Relaxed surfaces of AgZn2AlTe4 (I-42m)

Miller indices refer to the conventional cell with roughly a = 6.2 Å, c = 12.2 Å. A slab's termination, or an adsorbate's site, needn't be the most stable one. Unless it was free, the lattice is the bulk crystal's, which may come from another functional.

A (110) slab (3 Ag, 3 Al, 12 Te and 6 Zn atoms), relaxed in r2SCAN with the first 8 atoms held:
24
Lattice="7.5254 0 0 -2.3587 7.1461 0 0 0 25.5095" pbc="T T F"
Te 6.261 0.914 11.609
Zn 3.763 0 11.696
Zn -1.179 3.573 11.696
Te 1.319 4.487 11.783
Ag 0 0 13.9
Te 2.607 0.943 13.9
Al 2.583 3.573 13.9
Te 5.088 4.375 13.9
Te 1.316 4.489 6.788
Te 6.355 0.846 7.309
Zn -0.727 3.424 7.879
Zn 1.688 6.763 7.879
Ag 2.337 3.751 9.247
Te 2.498 0.898 9.541
Te 5.097 4.493 9.541
Al -2.338 7.131 9.478
Te 1.287 4.511 15.975
Zn 3.71 0.026 16.159
Te 6.229 0.937 16.198
Zn 6.304 3.615 16.159
Ag 2.953 3.306 17.748
Al -1.968 6.864 17.707
Te 2.613 0.696 18.457
Te 5.324 4.447 18.457

A (001) slab (3 Ag, 3 Al, 12 Te and 6 Zn atoms), relaxed in r2SCAN:
24
Lattice="6.2354 0 0 0 6.2354 0 0 0 32.6952" pbc="T T F"
Te 1.851 1.51 8.605
Te 4.385 4.725 8.605
Zn 0 3.118 8.69
Ag 0 0 10.116
Al 3.118 3.118 10.278
Te 4.649 1.614 11.806
Te 1.586 4.621 11.806
Zn 3.118 0 13.282
Zn 0 3.118 13.315
Te 1.504 1.495 14.788
Te 4.732 4.741 14.788
Al 0 0 16.348
Ag 3.118 3.118 16.348
Te 4.732 1.495 17.907
Te 1.504 4.741 17.907
Zn 3.118 0 19.414
Zn 0 3.118 19.38
Te 1.586 1.614 20.889
Te 4.649 4.621 20.889
Al 3.118 3.118 22.417
Ag 0 0 22.579
Zn 0 3.118 24.005
Te 4.385 1.51 24.09
Te 1.851 4.725 24.09

A (102) slab (5 Ag, 5 Al, 20 Te and 10 Zn atoms), relaxed in r2SCAN:
40
Lattice="6.2354 0 0 0 17.4438 0 0 0 23.2563" pbc="T T F"
Te 1.288 6.538 6.831
Te 1.739 2.338 6.995
Te 1.656 15.027 7.119
Te 1.587 10.743 7.341
Ag 0.49 0.026 7.671
Zn 0.343 4.293 7.829
Al 0.369 8.568 8.015
Zn 0.366 12.983 7.98
Ag 2.687 6.502 9.241
Zn 2.93 2.133 9.28
Al 3.016 15.232 9.313
Te 4.511 17.396 9.312
Te 4.547 4.31 9.464
Zn 3.086 10.799 9.547
Te 4.505 13.022 9.465
Te 4.608 8.617 9.63
Zn 6.114 17.405 11.398
Te 1.39 2.14 11.521
Te 1.559 15.297 11.529
Al 6.037 4.264 11.628
Ag 0.025 12.986 11.628
Te 1.39 6.388 11.735
Te 1.559 10.674 11.728
Zn 6.114 8.567 11.858
Te 4.608 17.355 13.626
Zn 3.086 15.173 13.709
Te 4.547 4.218 13.792
Te 4.505 12.95 13.791
Te 4.511 8.576 13.944
Al 3.016 10.74 13.944
Ag 2.687 2.026 14.016
Zn 2.93 6.395 13.977
Al 0.369 17.403 15.242
Zn 0.366 12.989 15.276
Zn 0.343 4.235 15.427
Ag 0.49 8.502 15.586
Te 1.587 15.229 15.915
Te 1.656 10.945 16.137
Te 1.739 6.19 16.261
Te 1.288 1.99 16.425

A (101) slab (6 Ag, 6 Al, 24 Te and 12 Zn atoms), relaxed in r2SCAN with the first 22 atoms held:
48
Lattice="7.5254 0 0 -2.3587 11.3503 0 0 0 31.0559" pbc="T T F"
Te 1.264 4.495 12.02
Te 3.848 10.171 12.02
Ag 4.942 1.176 12.752
Ag 0 6.851 12.752
Te 2.335 0.582 13.484
Te 4.919 6.258 13.484
Zn 1.179 2.889 14.14
Zn 3.763 8.564 14.14
Te 6.206 2.381 14.905
Te 1.264 8.056 14.905
Al 4.942 4.601 15.528
Al 0 10.277 15.528
Te 2.437 4.096 16.151
Te 5.02 9.772 16.151
Zn 6.121 0.639 16.916
Zn 1.179 6.314 16.916
Te 6.206 5.671 17.572
Te 1.264 11.346 17.572
Ag 2.359 2.352 18.304
Ag 4.942 8.027 18.304
Te -0.248 1.758 19.036
Te 2.335 7.433 19.036
Te 2.322 10.508 7.766
Te 0.096 5.128 7.853
Ag 7.12 0.017 8.073
Zn 4.028 1.236 9.124
Te 3.762 6.772 9.197
Zn -1.163 6.885 9.189
Te 1.405 1.305 9.437
Al 0.082 3.593 9.858
Al 2.644 9.019 9.948
Te 5.125 2.984 10.634
Te 0.102 8.651 10.64
Zn 3.705 5.211 11.321
Zn -1.204 10.827 11.395
Zn 6.248 4.084 19.73
Zn 1.182 9.72 19.67
Te 3.659 3.658 20.369
Te -1.344 9.315 20.453
Al 2.311 5.812 21.123
Al 7.308 0.238 21.186
Te 2.358 11.125 21.629
Zn 5.806 7.171 21.85
Zn 2.938 1.744 21.924
Te -0.116 5.135 21.859
Ag 2.71 8.907 22.955
Te 3.702 6.521 23.247
Te 0.87 1.255 23.252
